Relaxed structures from a DFT study of P on N's site in AlN (P63mc)

They can include metastable forms, forms that only their symmetry keeps from distorting, and reference structures, such as a clean host or a free molecule. Many lattices were held, and may come from another functional. Learned potentials proposed many of the starting structures, and made any amorphous part.

A supercell with the defect (80 Al, 79 N and 1 P atoms), relaxed in r2SCAN:
160
Lattice="-12.4285 0 0 6.2142 -5.3817 9.9579 -1.5536 13.4542 0" pbc="T T T"
Al -12.426 1.793 0.009
Al -9.319 1.789 0.002
Al -6.219 1.799 0.014
Al -3.107 1.805 0.018
Al -7.771 4.484 0.001
Al -4.661 4.484 0.006
Al -1.552 4.484 0
Al -6.213 7.168 0.005
Al -3.109 7.168 0.005
Al -7.772 9.866 0.013
Al -1.549 9.866 0.012
Al -12.424 12.558 0.013
Al -9.325 12.557 0.014
N -10.874 4.43 1.804
N -9.275 7.203 1.804
N -0.045 7.203 1.803
N -10.871 -0.902 1.907
N -7.77 -0.902 1.909
N -4.657 -0.891 1.895
N -1.559 -0.898 1.892
N -9.319 1.784 1.898
N -6.219 1.797 1.91
N -3.106 1.802 1.911
N 0.002 1.785 1.903
N -7.776 4.488 1.905
N -4.661 4.483 1.905
N -1.544 4.489 1.905
N -6.21 7.174 1.898
N -3.111 7.174 1.898
N -10.875 9.854 1.903
N -7.764 9.87 1.905
N -4.661 9.869 1.893
N -1.556 9.869 1.904
Al -10.875 6.278 2.144
Al -10.872 0.89 2.491
Al -7.767 0.891 2.492
Al -4.66 0.901 2.489
Al -1.557 0.893 2.484
Al -9.33 3.58 2.485
Al -6.22 3.592 2.496
Al -3.102 3.595 2.498
Al 0.01 3.582 2.486
Al -7.771 6.288 2.486
Al -4.661 6.279 2.487
Al -1.55 6.289 2.486
Al -9.314 8.963 2.489
Al -6.211 8.969 2.483
Al -3.11 8.97 2.484
Al -0.007 8.963 2.49
Al -10.875 11.65 2.496
Al -7.761 11.664 2.485
Al -4.663 11.661 2.484
Al -1.558 11.663 2.484
N -9.321 -1.803 4.394
N -6.193 -1.771 4.385
N -3.114 -1.793 4.387
N -0.015 -1.769 4.383
N -7.75 0.871 4.39
N -4.658 0.908 4.39
N -1.576 0.88 4.384
N 1.555 0.878 4.393
N -9.29 3.506 4.388
N -0.031 3.508 4.389
N -6.218 3.589 4.395
N -3.103 3.594 4.396
N -7.694 6.289 4.39
N -4.661 6.276 4.382
N -1.628 6.292 4.39
P 1.553 6.276 4.36
N -9.272 9.037 4.393
N -6.204 8.973 4.389
N -3.117 8.978 4.391
N -0.05 9.037 4.395
Al -7.762 -0.914 4.972
Al -4.653 -0.88 4.977
Al -1.568 -0.898 4.973
Al 1.553 -0.911 4.98
Al -9.298 1.737 4.98
Al -0.023 1.738 4.977
Al -6.214 1.794 4.976
Al -3.108 1.802 4.975
Al -7.779 4.489 4.978
Al -4.661 4.487 4.972
Al -1.542 4.492 4.979
Al -6.172 7.181 4.984
Al -3.15 7.183 4.984
Al -7.732 9.911 4.978
Al -4.663 9.873 4.978
Al -1.588 9.915 4.983
Al 1.554 9.856 4.987
Al 1.554 4.218 5.083
Al -9.098 7.307 5.085
Al -0.223 7.309 5.086
N -6.204 -3.583 6.878
N -3.107 -3.591 6.875
N -0.009 -3.577 6.886
N 3.107 -3.593 6.891
N -7.769 -0.908 6.868
N -4.657 -0.893 6.882
N -1.555 -0.901 6.868
N 1.552 -0.904 6.881
N -6.215 1.793 6.881
N -3.105 1.797 6.88
N -0.002 1.78 6.876
N 3.109 1.779 6.878
N -7.776 4.489 6.88
N -4.661 4.493 6.868
N -1.544 4.491 6.88
N -6.205 7.177 6.886
N -3.115 7.179 6.886
N 1.554 4.422 6.951
N -9.271 7.206 6.953
N -0.05 7.208 6.955
Al -6.214 3.598 7.449
Al -3.107 3.6 7.449
Al 1.553 6.277 7.418
Al -6.216 -1.794 7.457
Al -3.1 -1.8 7.455
Al -0.005 -1.788 7.477
Al 3.107 -1.795 7.471
Al -7.771 0.882 7.455
Al -4.659 0.901 7.463
Al -1.551 0.886 7.456
Al 1.553 0.889 7.471
Al -0.018 3.565 7.501
Al 3.126 3.565 7.501
Al -7.745 6.272 7.505
Al -4.66 6.279 7.479
Al -1.576 6.274 7.507
Al -6.211 8.97 7.474
Al -3.109 8.971 7.477
Al -0.008 8.998 7.509
Al 3.115 8.995 7.506
N -6.228 -1.805 9.345
N -3.091 -1.808 9.344
N -1.54 0.886 9.344
N 4.646 0.886 9.343
N -6.214 3.607 9.34
N -3.106 3.608 9.34
N 1.552 6.278 9.344
N -4.66 -4.486 9.372
N -1.551 -4.488 9.375
N 1.553 -4.469 9.396
N 4.658 -4.473 9.393
N -0.002 -1.792 9.376
N 3.107 -1.79 9.372
N -4.66 0.897 9.377
N 1.553 0.894 9.369
N -0.011 3.579 9.388
N 3.118 3.58 9.388
N -7.759 6.276 9.392
N -4.66 6.279 9.377
N -1.561 6.277 9.393
Al -4.659 -0.937 9.892
Al -6.248 1.815 9.89
Al -3.073 1.816 9.891
Al 1.553 4.486 9.947
Al 0.005 7.177 9.95
Al 3.101 7.173 9.948
Al -4.661 4.482 9.956
